Relaxed point defects in BaLu2S4 (Cmcm)

Each is one defect in a periodic cell, named by the atoms that it adds and removes. Nearby atoms may have rearranged, and its site needn't be the most stable one. Unless it was free, the lattice is the bulk crystal's, which may come from another functional.

One S vacancy (Ba10Lu20S39, charge +2), relaxed in r2SCAN:
69
Lattice="-9.9217 -6.4693 0 9.9217 -6.4693 0 0 0 13.4548" pbc="T T T"
S -7.979 -6.466 0.028
S -3.973 -6.48 0.029
S 0.001 -6.462 0.008
S 3.975 -6.482 0.03
S 7.981 -6.465 0.029
Lu 0.001 -11.078 0.539
Lu -5.975 -4.734 0.904
Lu -1.992 -4.726 0.877
Lu 1.993 -4.725 0.877
Lu 5.976 -4.734 0.905
S 0.002 -3.015 1.45
S -1.908 -9.546 1.467
S 1.911 -9.546 1.466
S -3.994 -3.032 1.462
S 3.996 -3.032 1.462
Ba -3.953 -7.871 3.361
Ba 3.955 -7.871 3.359
Ba 0.001 -7.809 3.359
S -6.087 -5.609 3.358
S 6.091 -5.609 3.359
S -2.011 -5.501 3.36
S 2.013 -5.501 3.36
Ba -2.023 -1.585 3.36
Ba 2.026 -1.585 3.362
S -1.908 -9.547 5.254
S 1.913 -9.547 5.252
S -3.992 -3.033 5.257
S 0.002 -3.017 5.269
S 3.997 -3.033 5.257
Lu -5.973 -4.735 5.813
Lu -1.991 -4.727 5.844
Lu 1.993 -4.727 5.844
Lu 5.976 -4.735 5.814
Lu 0.002 -11.08 6.174
S -7.98 -6.467 6.688
S -3.972 -6.482 6.691
S 0.001 -6.463 6.71
S 3.974 -6.484 6.691
S 7.982 -6.464 6.69
Lu -5.948 -8.228 7.619
Lu -2.016 -8.171 7.623
Lu 2.017 -8.172 7.623
Lu 5.95 -8.229 7.62
Lu 0 -1.762 7.633
S -3.955 -9.913 8.158
S 3.955 -9.914 8.158
S -1.993 -3.445 8.181
S 1.993 -3.444 8.181
S 0 -9.829 8.329
Ba -2.019 -11.539 10.086
Ba 2.022 -11.539 10.087
S -5.933 -7.403 10.087
S -2 -7.367 10.088
S 2.002 -7.366 10.087
S 5.935 -7.403 10.087
Ba -3.977 -5.02 10.088
Ba 0.001 -5.035 10.088
Ba 3.981 -5.02 10.088
S 0.002 -0.904 10.087
S 0.001 -9.824 11.843
S -3.952 -9.913 12.016
S 3.955 -9.912 12.016
S -1.992 -3.444 11.994
S 1.994 -3.444 11.994
Lu 0.002 -1.76 12.54
Lu -5.945 -8.229 12.553
Lu -2.016 -8.17 12.554
Lu 2.019 -8.17 12.552
Lu 5.95 -8.228 12.554

One Ba vacancy (Ba9Lu20S40, charge -2), relaxed in r2SCAN:
69
Lattice="-9.9217 -6.4693 0 9.9217 -6.4693 0 0 0 13.4548" pbc="T T T"
Lu -5.976 -4.714 0.913
Lu -1.966 -4.736 0.903
Lu 1.968 -4.735 0.904
Lu 5.978 -4.713 0.914
Lu -0.001 -11.141 0.971
S -3.997 -3.022 1.449
S 0.002 -3.002 1.425
S 4 -3.021 1.449
S -1.981 -9.516 1.457
S 1.983 -9.518 1.456
S 0.001 -12.152 3.361
Ba -3.749 -7.848 3.36
Ba 3.752 -7.848 3.36
S -5.919 -5.623 3.359
S 5.921 -5.624 3.359
S -1.902 -5.454 3.358
S 1.906 -5.454 3.359
Ba -2.025 -1.501 3.361
Ba 2.027 -1.5 3.361
S -1.982 -9.518 5.265
S 1.987 -9.518 5.265
S -3.996 -3.021 5.271
S 0.002 -3.002 5.297
S 4.003 -3.021 5.27
Lu 0.001 -11.138 5.749
Lu -5.973 -4.715 5.806
Lu -1.967 -4.736 5.814
Lu 1.971 -4.735 5.814
Lu 5.977 -4.716 5.806
S -7.93 -6.471 6.736
S -3.949 -6.468 6.733
S 3.951 -6.467 6.732
S 7.935 -6.473 6.736
S 0.003 -6.424 6.872
Lu -5.952 -8.216 7.61
Lu -1.97 -8.231 7.591
Lu 1.974 -8.233 7.592
Lu 5.952 -8.215 7.61
Lu 0.004 -1.729 7.625
S -3.981 -9.926 8.185
S 0 -9.938 8.167
S 3.983 -9.928 8.186
S -1.987 -3.431 8.189
S 1.989 -3.433 8.19
Ba -1.99 -11.493 10.088
Ba 1.995 -11.493 10.089
S -5.942 -7.373 10.087
S -2.003 -7.435 10.089
S 2.005 -7.435 10.088
S 5.946 -7.372 10.087
Ba 0.002 -5.095 10.088
Ba -3.949 -5.048 10.089
Ba 3.951 -5.049 10.088
S 0.003 -0.883 10.089
S -3.979 -9.926 11.989
S 0.001 -9.936 12.01
S 3.982 -9.927 11.99
S -1.986 -3.432 11.984
S 1.99 -3.431 11.984
Lu 0.003 -1.732 12.55
Lu -5.949 -8.215 12.564
Lu -1.972 -8.229 12.586
Lu 1.975 -8.23 12.586
Lu 5.954 -8.217 12.563
S 0.002 -6.425 13.305
S -7.931 -6.473 13.437
S -3.95 -6.466 13.444
S 3.955 -6.465 13.444
S 7.934 -6.474 13.436

One Ba vacancy (Ba9Lu20S40, charge -1, atomic moments summing to 0.6 μB), relaxed in r2SCAN:
69
Lattice="-9.9217 -6.4693 0 9.9217 -6.4693 0 0 0 13.4548" pbc="T T T"
S -7.92 -6.468 0.001
S -3.936 -6.475 0.017
S 3.937 -6.473 0.018
S 7.925 -6.471 0.001
Lu -5.965 -4.721 0.905
Lu -1.937 -4.721 0.852
Lu 1.94 -4.717 0.851
Lu 5.968 -4.723 0.904
Lu -0.001 -11.124 0.97
S -1.996 -9.519 1.445
S 1.996 -9.52 1.445
S 0.001 -2.975 1.416
S -3.962 -3.051 1.475
S 3.968 -3.052 1.474
S 0.001 -12.129 3.361
Ba -3.728 -7.855 3.361
Ba 3.731 -7.855 3.36
S -5.86 -5.61 3.361
S -1.525 -5.574 3.361
S 1.528 -5.574 3.358
S 5.864 -5.611 3.359
Ba -2.024 -1.454 3.36
Ba 2.028 -1.454 3.361
S -3.961 -3.052 5.247
S 3.968 -3.053 5.245
S -1.994 -9.52 5.276
S 1.998 -9.521 5.276
S 0.003 -2.978 5.301
Lu 0.001 -11.124 5.752
Lu -5.965 -4.722 5.816
Lu 5.969 -4.725 5.815
Lu -1.938 -4.721 5.869
Lu 1.94 -4.721 5.867
S -7.921 -6.469 6.718
S -3.936 -6.475 6.704
S 3.937 -6.475 6.703
S 7.925 -6.472 6.719
S 0.004 -6.409 6.908
Lu -5.954 -8.216 7.604
Lu -1.979 -8.234 7.599
Lu 1.981 -8.236 7.6
Lu 5.953 -8.214 7.604
Lu 0.002 -1.697 7.624
S -3.994 -9.925 8.179
S 0 -9.928 8.168
S 3.995 -9.927 8.18
S -1.977 -3.428 8.191
S 1.977 -3.43 8.191
Ba -1.998 -11.475 10.087
Ba 2.003 -11.475 10.088
S -5.951 -7.379 10.087
S -2.011 -7.431 10.087
S 2.014 -7.431 10.089
S 5.954 -7.379 10.089
Ba -3.945 -5.053 10.088
Ba 0.002 -5.104 10.087
Ba 3.95 -5.054 10.086
S 0.002 -0.857 10.085
S -3.992 -9.927 11.996
S 0.001 -9.928 12.008
S 3.996 -9.926 11.996
S -1.975 -3.428 11.984
S 1.979 -3.429 11.982
Lu 0.004 -1.695 12.546
Lu -5.949 -8.215 12.571
Lu -1.977 -8.234 12.577
Lu 1.982 -8.235 12.578
Lu 5.954 -8.215 12.573
S 0.002 -6.409 13.268

One Lu vacancy (Ba10Lu19S40, charge -3), relaxed in r2SCAN:
69
Lattice="-9.9217 -6.4693 0 9.9217 -6.4693 0 0 0 13.4548" pbc="T T T"
Lu -6.05 -4.7 0.865
Lu -2.007 -4.74 0.875
Lu 2.007 -4.741 0.878
Lu 6.046 -4.701 0.866
S -2.132 -9.394 1.458
S 2.131 -9.39 1.458
S -3.96 -3.06 1.46
S 3.959 -3.056 1.46
S 0 -3.035 1.461
Ba -0.001 -8.152 3.181
Ba -1.959 -1.341 3.291
Ba 1.958 -1.341 3.291
Ba -3.988 -7.902 3.354
Ba 3.989 -7.901 3.355
S -1.922 -5.626 3.352
S 1.92 -5.626 3.355
S -5.934 -5.532 3.373
S 5.934 -5.531 3.375
S 0 -12.022 3.475
S -1.992 -9.481 5.299
S 1.994 -9.48 5.298
S -3.944 -3.034 5.264
S 0 -3.02 5.256
S 3.946 -3.032 5.263
Lu 0.001 -11.219 5.818
Lu -5.962 -4.717 5.826
Lu -1.968 -4.748 5.789
Lu 1.969 -4.745 5.79
Lu 5.96 -4.716 5.827
S -3.975 -6.468 6.716
S 3.971 -6.469 6.716
S -7.919 -6.468 6.792
S 0.002 -6.459 6.761
S 7.919 -6.466 6.79
Lu -5.952 -8.219 7.626
Lu 5.953 -8.216 7.626
Lu -0.001 -1.751 7.629
Lu -1.975 -8.208 7.653
Lu 1.974 -8.211 7.654
S -3.965 -9.919 8.192
S -0.003 -9.9 8.209
S 3.966 -9.92 8.192
S -1.985 -3.46 8.166
S 1.981 -3.458 8.167
S -5.939 -7.397 10.074
S 5.94 -7.397 10.076
S -2.005 -7.342 10.084
S 2.004 -7.34 10.084
Ba -3.971 -5.03 10.126
Ba -0.002 -5.025 10.122
Ba 3.974 -5.026 10.126
S -0.001 -0.951 10.102
Ba -1.96 -11.521 10.166
Ba 1.96 -11.522 10.166
S -3.957 -9.911 11.96
S -0.001 -9.88 11.977
S 3.96 -9.912 11.958
S -1.963 -3.43 11.998
S 1.961 -3.429 12
Lu -1.931 -8.271 12.59
Lu 1.932 -8.274 12.586
Lu -5.95 -8.205 12.584
Lu 5.952 -8.204 12.585
Lu -0.001 -1.617 12.65
S -7.812 -6.529 13.399
S 0.002 -6.451 13.425
S 7.812 -6.527 13.403
S -3.967 -6.422 13.392
S 3.965 -6.423 13.389

One Lu vacancy (Ba10Lu19S40, charge -2, atomic moments summing to 0.6 μB), loosely relaxed in r2SCAN:
69
Lattice="-9.9217 -6.4693 0 9.9217 -6.4693 0 0 0 13.4548" pbc="T T T"
Lu -6.051 -4.715 0.87
Lu -2.006 -4.719 0.894
Lu 2.003 -4.722 0.893
Lu 6.047 -4.718 0.86
S -2.062 -9.44 1.416
S 2.075 -9.429 1.428
S -3.972 -3.039 1.463
S 0 -3.022 1.465
S 3.972 -3.042 1.46
Ba 0.004 -8.117 3.23
Ba -3.975 -7.907 3.325
Ba 3.977 -7.902 3.335
S -1.936 -5.628 3.35
Ba -1.951 -1.336 3.306
Ba 1.951 -1.34 3.307
S 1.937 -5.624 3.351
S -5.932 -5.547 3.369
S 5.937 -5.536 3.365
S 0.003 -12.002 3.457
S -3.951 -3.024 5.249
S 3.952 -3.024 5.25
S -1.998 -9.483 5.297
S 2.002 -9.486 5.299
S 0.001 -3.024 5.252
Lu -0.007 -11.218 5.813
Lu -5.95 -4.721 5.825
Lu -1.977 -4.744 5.785
Lu 1.975 -4.745 5.786
Lu 5.947 -4.719 5.827
S -3.962 -6.48 6.727
S 3.964 -6.478 6.731
S -7.922 -6.465 6.775
S 0.001 -6.462 6.759
S 7.921 -6.468 6.771
Lu -5.959 -8.222 7.612
Lu -1.976 -8.219 7.645
Lu 1.974 -8.231 7.646
Lu 5.958 -8.226 7.613
Lu 0.001 -1.751 7.62
S -3.971 -9.923 8.189
S -0.002 -9.926 8.233
S 3.969 -9.928 8.19
S -1.98 -3.465 8.163
S 1.979 -3.465 8.163
S -5.927 -7.398 10.069
S -1.971 -7.377 10.106
S 1.968 -7.386 10.111
S 5.925 -7.4 10.068
Ba -3.958 -5.029 10.124
Ba 0.002 -5.014 10.128
Ba 3.957 -5.033 10.122
S -0.001 -0.937 10.095
Ba -1.996 -11.55 10.151
Ba 1.993 -11.552 10.156
S -3.965 -9.907 11.967
S 3.96 -9.911 11.972
S -0.004 -9.799 11.998
S -1.958 -3.437 12.007
S 1.958 -3.438 12.006
Lu -5.974 -8.215 12.574
Lu -2.032 -8.185 12.619
Lu 2.029 -8.188 12.628
Lu 5.969 -8.218 12.574
Lu 0.001 -1.619 12.641
S -7.821 -6.517 13.379
S 7.82 -6.521 13.379
S -3.98 -6.433 13.426
S -0.002 -6.435 13.441
S 3.981 -6.431 13.423

One interstitial S atom (Ba10Lu20S41, charge -2), loosely relaxed in r2SCAN:
71
Lattice="-9.9217 -6.4693 0 9.9217 -6.4693 0 0 0 13.4548" pbc="T T T"
S 0.033 -6.497 -0.001
S 7.906 -6.491 0.001
Lu -0.049 -11.172 0.828
Lu -1.929 -4.71 0.829
Lu 1.968 -4.818 0.93
Lu 5.966 -4.813 0.933
Lu -5.949 -4.665 0.948
S -5.961 -7.082 1.4
S -2.051 -9.47 1.469
S 1.935 -9.48 1.456
S -3.911 -3.015 1.455
S 0.069 -3.001 1.469
S 3.965 -3.447 1.571
S -0.016 -11.997 3.358
Ba -0.045 -7.962 3.368
Ba 3.97 -8.048 3.429
S 1.965 -5.695 3.419
S 5.969 -5.693 3.42
S -1.967 -5.534 3.356
Ba -1.938 -1.489 3.369
Ba -7.885 -7.795 3.48
Ba -4.029 -7.795 3.475
S -5.951 -5.108 3.599
S -2.006 -9.545 5.275
S 0.022 -3.08 5.275
S 3.97 -3.066 5.302
S 1.93 -9.463 5.373
S -3.909 -2.997 5.373
Lu -0.006 -11.203 5.847
Lu 1.996 -4.779 5.833
Lu 5.944 -4.778 5.832
Lu -1.978 -4.743 5.845
Lu -5.954 -4.674 6.01
S -0.011 -6.485 6.749
S 7.951 -6.484 6.748
S -7.932 -6.497 6.756
S -3.976 -6.494 6.755
S 3.97 -6.5 6.772
Lu -1.98 -8.244 7.614
Lu -0.007 -1.783 7.615
Lu -5.951 -8.257 7.675
Lu 1.961 -8.214 7.691
Lu 5.976 -8.218 7.692
S -3.959 -9.952 8.194
S -0.011 -9.942 8.21
S -1.978 -3.481 8.21
S 1.976 -3.482 8.196
S 3.967 -9.847 8.318
S -1.939 -7.432 10.034
S -0.05 -0.965 10.033
Ba 1.962 -11.578 10.12
Ba -1.968 -11.501 10.13
S -5.954 -7.458 10.13
S 1.976 -7.335 10.117
S 5.96 -7.334 10.117
Ba -3.951 -5.111 10.121
Ba -0.015 -5.035 10.13
Ba 3.969 -5.014 10.148
S -3.951 -9.95 12.042
S -0.014 -9.85 11.962
S 3.97 -9.93 11.998
S 1.969 -3.479 12.041
S -1.973 -3.389 11.96
Lu -1.986 -8.182 12.547
Lu -0.003 -1.719 12.545
Lu 1.999 -8.221 12.565
Lu 5.944 -8.221 12.564
Lu -5.951 -8.308 12.693
S -8.274 -6.276 13.048
S -3.637 -6.27 13.057
S 3.97 -6.555 13.42

One interstitial S atom (Ba10Lu20S41, charge -1, atomic moments summing to 0.6 μB), relaxed in r2SCAN:
71
Lattice="-9.9217 -6.4693 0 9.9217 -6.4693 0 0 0 13.4548" pbc="T T T"
S 0.051 -6.476 0.043
S 3.975 -6.509 0.025
S 7.857 -6.533 0.035
S -3.818 -6.43 0.018
Lu -0.039 -11.164 0.868
S -7.084 -6.868 0.945
Lu 5.991 -4.795 0.932
Lu -1.901 -4.73 0.933
Lu 2.013 -4.735 0.938
Lu -5.82 -4.675 1.004
S -1.995 -9.491 1.486
S 2.005 -9.53 1.48
S 4.044 -3.22 1.548
S -3.856 -2.992 1.512
S 0.063 -2.989 1.482
Ba -3.997 -7.883 3.328
S 0.042 -12.005 3.372
Ba 4.005 -7.954 3.41
Ba 0.021 -7.937 3.374
S -1.945 -5.591 3.395
S 2.012 -5.614 3.407
S 5.996 -5.62 3.417
Ba -1.914 -1.434 3.401
S -5.821 -5.417 3.54
Ba 2.051 -1.406 3.605
S -1.981 -9.49 5.284
S 2 -9.49 5.332
S 0.023 -3.106 5.275
S 4.022 -3.069 5.329
S -3.911 -3.013 5.333
Lu 0.009 -11.187 5.839
Lu -1.974 -4.76 5.859
Lu 2.02 -4.782 5.858
Lu 6.001 -4.755 5.854
Lu -5.915 -4.696 5.946
S 7.981 -6.488 6.737
S -7.913 -6.491 6.764
S -3.959 -6.483 6.796
S 0.018 -6.492 6.77
S 4 -6.486 6.766
Lu 0.008 -1.809 7.598
Lu -5.912 -8.256 7.688
Lu -1.982 -8.231 7.659
Lu 1.999 -8.203 7.668
Lu 5.997 -8.215 7.669
S -3.929 -9.957 8.228
S -0.004 -9.91 8.196
S -1.987 -3.494 8.204
S 2.017 -3.481 8.196
S 4.001 -9.867 8.264
Ba 1.966 -11.552 9.963
S -0.072 -1.046 9.999
S -5.944 -7.434 10.149
S -1.972 -7.374 10.102
S 2.009 -7.372 10.122
S 5.973 -7.378 10.127
Ba -3.981 -5.079 10.135
Ba 0.023 -5.036 10.122
Ba 3.995 -5.046 10.145
Ba -1.921 -11.542 10.17
S -3.912 -9.957 12.035
S 3.966 -9.978 12.043
S -0.022 -9.778 11.979
S -2.029 -3.505 12.006
S 2.016 -3.45 12.042
Lu -0.073 -1.812 12.516
Lu -5.871 -8.285 12.644
Lu -1.977 -8.179 12.593
Lu 2.011 -8.238 12.592
Lu 5.932 -8.243 12.583
S -8.633 -6.14 12.656

One interstitial Ba atom (Ba11Lu20S40, charge +2), loosely relaxed in r2SCAN:
71
Lattice="-9.9217 -6.4693 0 9.9217 -6.4693 0 0 0 13.4548" pbc="T T T"
S 3.967 -6.453 0.205
Lu -5.956 -4.784 0.803
Lu 1.78 -4.656 0.754
Lu 6.157 -4.668 0.756
Lu 0.021 -11.214 0.878
Lu -2.003 -4.738 0.879
S 1.959 -9.523 1.396
S -1.922 -9.414 1.399
S -3.944 -3.055 1.393
S 3.971 -3.065 1.431
S -0.06 -2.938 1.396
S 0.118 -12.008 3.363
Ba 3.978 -8.57 3.362
Ba -0.032 -7.963 3.366
Ba -3.97 -7.858 3.364
S -2.104 -5.54 3.362
S -5.953 -5.442 3.36
S 1.239 -5.321 3.36
Ba 3.967 -5.328 3.368
S 6.703 -5.324 3.363
Ba -1.953 -1.501 3.364
Ba 1.986 -1.395 3.363
S 1.964 -9.522 5.33
S -1.922 -9.416 5.328
S -3.945 -3.05 5.331
S 3.973 -3.062 5.295
S -0.06 -2.943 5.331
Lu 0.025 -11.211 5.847
Lu -2.009 -4.74 5.845
Lu -5.953 -4.784 5.919
Lu 1.787 -4.657 5.973
Lu 6.156 -4.668 5.97
S 3.968 -6.458 6.524
S -7.918 -6.488 6.736
S -3.984 -6.491 6.733
S -0.013 -6.434 6.801
S 7.952 -6.441 6.803
Lu 1.99 -8.198 7.644
Lu 5.946 -8.201 7.645
Lu -5.95 -8.198 7.655
Lu -1.951 -8.183 7.67
Lu -0.033 -1.714 7.673
S -3.952 -9.877 8.229
S 0.02 -9.893 8.201
S 3.966 -9.885 8.2
S -2.003 -3.427 8.201
S 1.969 -3.404 8.234
Ba -1.96 -11.502 10.091
Ba 1.993 -11.488 10.092
S -5.95 -7.375 10.09
S -1.997 -7.342 10.09
S 2.018 -7.34 10.09
S 5.922 -7.337 10.09
Ba -3.976 -5.018 10.09
Ba -0.02 -5.037 10.091
Ba 3.97 -4.997 10.088
S 0.014 -0.869 10.091
S 1.973 -3.405 11.946
S -3.954 -9.88 11.95
S 0.021 -9.891 11.981
S 3.968 -9.889 11.977
S -2.004 -3.423 11.978
Lu -5.948 -8.197 12.527
Lu -1.954 -8.185 12.51
Lu 1.997 -8.2 12.536
Lu 5.942 -8.201 12.535
Lu -0.029 -1.716 12.508
S -7.919 -6.489 13.445
S -0.012 -6.442 13.375
S 7.951 -6.446 13.376
S -3.983 -6.486 13.45

One interstitial Ba atom (Ba11Lu20S40, charge +3, atomic moments summing to 0.7 μB), loosely relaxed in r2SCAN:
71
Lattice="-9.9217 -6.4693 0 9.9217 -6.4693 0 0 0 13.4548" pbc="T T T"
S -7.932 -6.499 0.004
S -3.973 -6.492 0.012
S 3.964 -6.46 0.217
Lu 1.811 -4.636 0.698
Lu 6.118 -4.645 0.703
Lu 0.005 -11.204 0.836
Lu -5.957 -4.798 0.777
Lu -1.98 -4.741 0.831
S 1.956 -9.541 1.389
S -1.944 -9.421 1.389
S -3.934 -3.081 1.386
S -0.043 -2.944 1.386
S 3.965 -3.069 1.451
S -0.051 -11.983 3.363
Ba 3.975 -8.637 3.363
Ba -0.011 -8.036 3.364
Ba -3.942 -7.821 3.363
S -1.918 -5.515 3.362
S -5.948 -5.433 3.362
Ba 3.961 -5.395 3.364
S 1.252 -5.296 3.363
S 6.67 -5.303 3.363
Ba -1.972 -1.559 3.363
Ba 1.957 -1.348 3.364
S 1.959 -9.54 5.336
S -1.942 -9.421 5.339
S -3.932 -3.08 5.34
S 3.968 -3.069 5.275
S -0.043 -2.946 5.339
Lu 0.007 -11.203 5.889
Lu -5.957 -4.798 5.947
Lu -1.98 -4.742 5.895
Lu 1.812 -4.636 6.03
Lu 6.119 -4.645 6.024
S 3.964 -6.461 6.508
S -7.93 -6.501 6.721
S -3.974 -6.491 6.715
S 0.005 -6.441 6.808
S 7.941 -6.434 6.804
Lu 5.956 -8.203 7.65
Lu -5.946 -8.188 7.657
Lu -1.952 -8.173 7.677
Lu 1.99 -8.208 7.651
Lu -0.038 -1.708 7.68
S 0.008 -9.884 8.213
S 3.973 -9.881 8.203
S -1.996 -3.423 8.216
S -3.959 -9.858 8.256
S 1.978 -3.38 8.259
Ba -1.969 -11.512 10.09
Ba 1.99 -11.474 10.09
S -5.949 -7.36 10.09
S -2.003 -7.333 10.09
S 2.022 -7.348 10.09
S 5.918 -7.347 10.091
Ba -3.972 -5.009 10.09
Ba -0.012 -5.046 10.09
Ba 3.97 -5.009 10.089
S 0.017 -0.86 10.089
S -3.96 -9.859 11.925
S 1.98 -3.381 11.922
S 0.01 -9.885 11.967
S 3.973 -9.882 11.976
S -1.995 -3.423 11.965
Lu -5.945 -8.186 12.524
Lu -1.952 -8.175 12.504
Lu 1.992 -8.207 12.529
Lu 5.956 -8.205 12.532
Lu -0.037 -1.708 12.499
S 0.004 -6.441 13.372
S 7.938 -6.435 13.375

One interstitial Lu atom (Ba10Lu21S40, charge +3), relaxed in r2SCAN:
71
Lattice="-9.9217 -6.4693 0 9.9217 -6.4693 0 0 0 13.4548" pbc="T T T"
S -7.927 -6.488 0.028
S -3.977 -6.481 0.035
S 3.967 -6.445 0.053
Lu 1.836 -4.758 0.669
Lu 6.106 -4.762 0.674
Lu 0.002 -11.196 0.866
Lu -5.957 -4.729 0.855
Lu -1.984 -4.722 0.866
S -2.021 -9.497 1.434
S 1.962 -9.507 1.436
S -3.947 -3.04 1.434
S 0.042 -3.026 1.435
S 3.971 -3.004 1.392
S -0.12 -11.965 3.364
Ba 3.968 -8.164 3.363
Ba -0.048 -8.031 3.363
Ba -8.003 -7.689 3.364
Ba -3.9 -7.688 3.363
S 1.857 -5.637 3.363
S 6.082 -5.641 3.363
S -5.951 -5.457 3.362
S -1.861 -5.494 3.362
Lu 3.971 -4.449 3.361
Ba -1.933 -1.564 3.364
S -2.02 -9.498 5.292
S 1.962 -9.508 5.292
S -3.947 -3.039 5.292
S 0.043 -3.028 5.293
S 3.974 -3.005 5.332
Lu 0.002 -11.197 5.861
Lu -5.956 -4.731 5.869
Lu -1.986 -4.724 5.859
Lu 1.838 -4.76 6.054
Lu 6.104 -4.763 6.051
S -7.927 -6.489 6.695
S -3.978 -6.484 6.691
S 3.968 -6.449 6.676
S -0.016 -6.486 6.767
S 7.956 -6.49 6.767
Lu 1.985 -8.24 7.645
Lu 5.945 -8.238 7.642
Lu -1.99 -8.206 7.653
Lu -5.948 -8.137 7.702
Lu 0.004 -1.74 7.655
S -3.994 -9.88 8.241
S -0.02 -9.903 8.188
S 3.967 -9.912 8.191
S -1.971 -3.433 8.188
S 2.014 -3.407 8.245
Ba -1.965 -11.53 10.09
Ba 1.961 -11.452 10.091
S -2.018 -7.369 10.09
S 1.975 -7.397 10.092
S 5.965 -7.397 10.091
S -5.949 -7.292 10.089
Ba -0.016 -5.06 10.09
Ba 3.972 -5.095 10.09
Ba -3.943 -4.983 10.091
S 0.036 -0.902 10.092
S -3.993 -9.881 11.938
S 2.017 -3.406 11.935
S -0.018 -9.901 11.993
S 3.969 -9.912 11.989
S -1.971 -3.432 11.992
Lu -1.991 -8.205 12.527
Lu 1.989 -8.24 12.538
Lu 5.946 -8.238 12.539
Lu -5.945 -8.134 12.477
Lu 0.005 -1.743 12.527
S -0.016 -6.489 13.413
S 7.957 -6.49 13.411

S in place of one Ba atom (Ba9Lu20S41, charge -2), relaxed in r2SCAN:
70
Lattice="-9.9217 -6.4693 0 9.9217 -6.4693 0 0 0 13.4548" pbc="T T T"
Lu -1.934 -4.712 0.66
Lu -5.969 -4.752 0.906
Lu 2.009 -4.738 0.88
Lu 5.988 -4.727 0.92
Lu 0.005 -11.166 0.982
S -3.975 -3.057 1.411
S 0.002 -3.04 1.383
S 4.023 -3.02 1.427
S 1.998 -9.551 1.464
S -1.974 -9.536 1.464
S -2.363 -5.127 3.204
S 2.05 -5.399 3.331
S 0.013 -12.196 3.358
Ba -3.76 -7.897 3.419
Ba 3.764 -7.88 3.365
S -5.959 -5.653 3.357
S 5.934 -5.65 3.358
Ba 2.03 -1.559 3.361
Ba -2.022 -1.532 3.351
S -1.075 -6.504 4.078
S -1.982 -9.623 5.294
S 1.973 -9.532 5.278
S -0.014 -3.057 5.276
S 4 -3.071 5.277
S -4.019 -3.026 5.289
Lu 0.016 -11.2 5.762
Lu -1.98 -4.787 5.821
Lu 1.943 -4.789 5.828
Lu 5.966 -4.774 5.827
Lu -5.987 -4.731 5.81
S -7.924 -6.521 6.726
S -3.972 -6.487 6.734
S 3.955 -6.501 6.75
S 7.933 -6.523 6.747
S 0.085 -6.443 7.081
Lu -5.937 -8.253 7.599
Lu -1.948 -8.253 7.571
Lu 1.991 -8.263 7.624
Lu 5.953 -8.251 7.619
Lu -0.006 -1.766 7.61
S -3.966 -9.955 8.187
S 0.012 -9.977 8.17
S 3.99 -9.971 8.201
S -1.982 -3.481 8.187
S 1.988 -3.448 8.178
Ba -1.979 -11.512 10.077
Ba 2 -11.519 10.095
S -1.995 -7.482 10.086
S 2.047 -7.476 10.125
S -5.951 -7.408 10.071
S 5.95 -7.379 10.082
Ba -3.95 -5.106 10.07
Ba 0.028 -5.147 10.085
Ba 3.961 -5.063 10.066
S 0.009 -0.902 10.068
S -1.977 -3.393 11.883
S -3.966 -9.967 11.98
S 0.011 -9.967 12.019
S 3.997 -9.953 11.988
S 2.004 -3.441 11.964
Lu -5.922 -8.242 12.536
Lu 5.946 -8.212 12.543
Lu 0.034 -1.716 12.528
Lu -1.971 -8.273 12.577
Lu 1.995 -8.271 12.595
S 0.002 -6.449 13.31
S -7.91 -6.505 13.424
S -3.93 -6.472 13.371
S 3.964 -6.495 13.449
S 7.943 -6.494 13.446

S in place of one Ba atom (Ba9Lu20S41, charge -1, atomic moments summing to 0.6 μB), relaxed in r2SCAN:
70
Lattice="-9.9217 -6.4693 0 9.9217 -6.4693 0 0 0 13.4548" pbc="T T T"
S 3.939 -6.504 0.011
Lu -1.963 -4.702 0.612
Lu 1.967 -4.742 0.841
Lu 5.974 -4.759 0.909
Lu -5.975 -4.749 0.897
Lu 0 -11.175 0.973
S -3.968 -3.064 1.412
S -0.021 -3.059 1.395
S -1.991 -9.555 1.459
S 1.99 -9.556 1.464
S 3.982 -3.065 1.454
S -2.288 -5.147 3.218
S 0.004 -12.168 3.366
Ba -3.767 -7.943 3.382
Ba 3.776 -7.922 3.362
S -5.884 -5.648 3.354
S 5.872 -5.638 3.367
S 1.849 -5.497 3.372
Ba -2.029 -1.489 3.351
Ba 2.023 -1.501 3.36
S -0.83 -6.398 3.91
S -1.98 -9.576 5.286
S 1.992 -9.537 5.282
S 3.989 -3.076 5.261
S -3.988 -3.035 5.289
S 0.002 -3.044 5.283
Lu 0.016 -11.178 5.767
Lu -1.932 -4.776 5.849
Lu 5.974 -4.766 5.835
Lu -5.963 -4.736 5.817
Lu 1.966 -4.751 5.905
S -7.916 -6.512 6.718
S -3.92 -6.509 6.694
S 3.954 -6.499 6.746
S 7.937 -6.513 6.736
S 0.077 -6.423 7.071
Lu -1.942 -8.267 7.602
Lu 1.994 -8.269 7.631
Lu -5.933 -8.244 7.599
Lu 5.956 -8.246 7.623
Lu -0.002 -1.746 7.619
S 0.016 -9.978 8.179
S 4 -9.97 8.197
S -3.971 -9.947 8.187
S -1.973 -3.473 8.182
S 1.993 -3.427 8.208
Ba -1.982 -11.512 10.085
Ba 2.004 -11.519 10.092
S -2.004 -7.482 10.095
S 2.04 -7.476 10.123
S -5.948 -7.416 10.076
S 5.949 -7.378 10.084
Ba 0.021 -5.152 10.088
Ba -3.952 -5.104 10.064
Ba 3.956 -5.068 10.075
S 0.009 -0.898 10.077
S -1.985 -3.383 11.862
S -3.983 -9.971 11.992
S 0.006 -9.974 12.018
S 3.995 -9.957 11.986
S 1.989 -3.448 11.968
Lu -5.936 -8.252 12.544
Lu 5.93 -8.211 12.539
Lu 0.026 -1.714 12.532
Lu -1.978 -8.288 12.577
Lu 1.987 -8.283 12.589
S -0.011 -6.45 13.314
S -7.917 -6.515 13.446
S -3.942 -6.49 13.4
S 7.933 -6.506 13.447
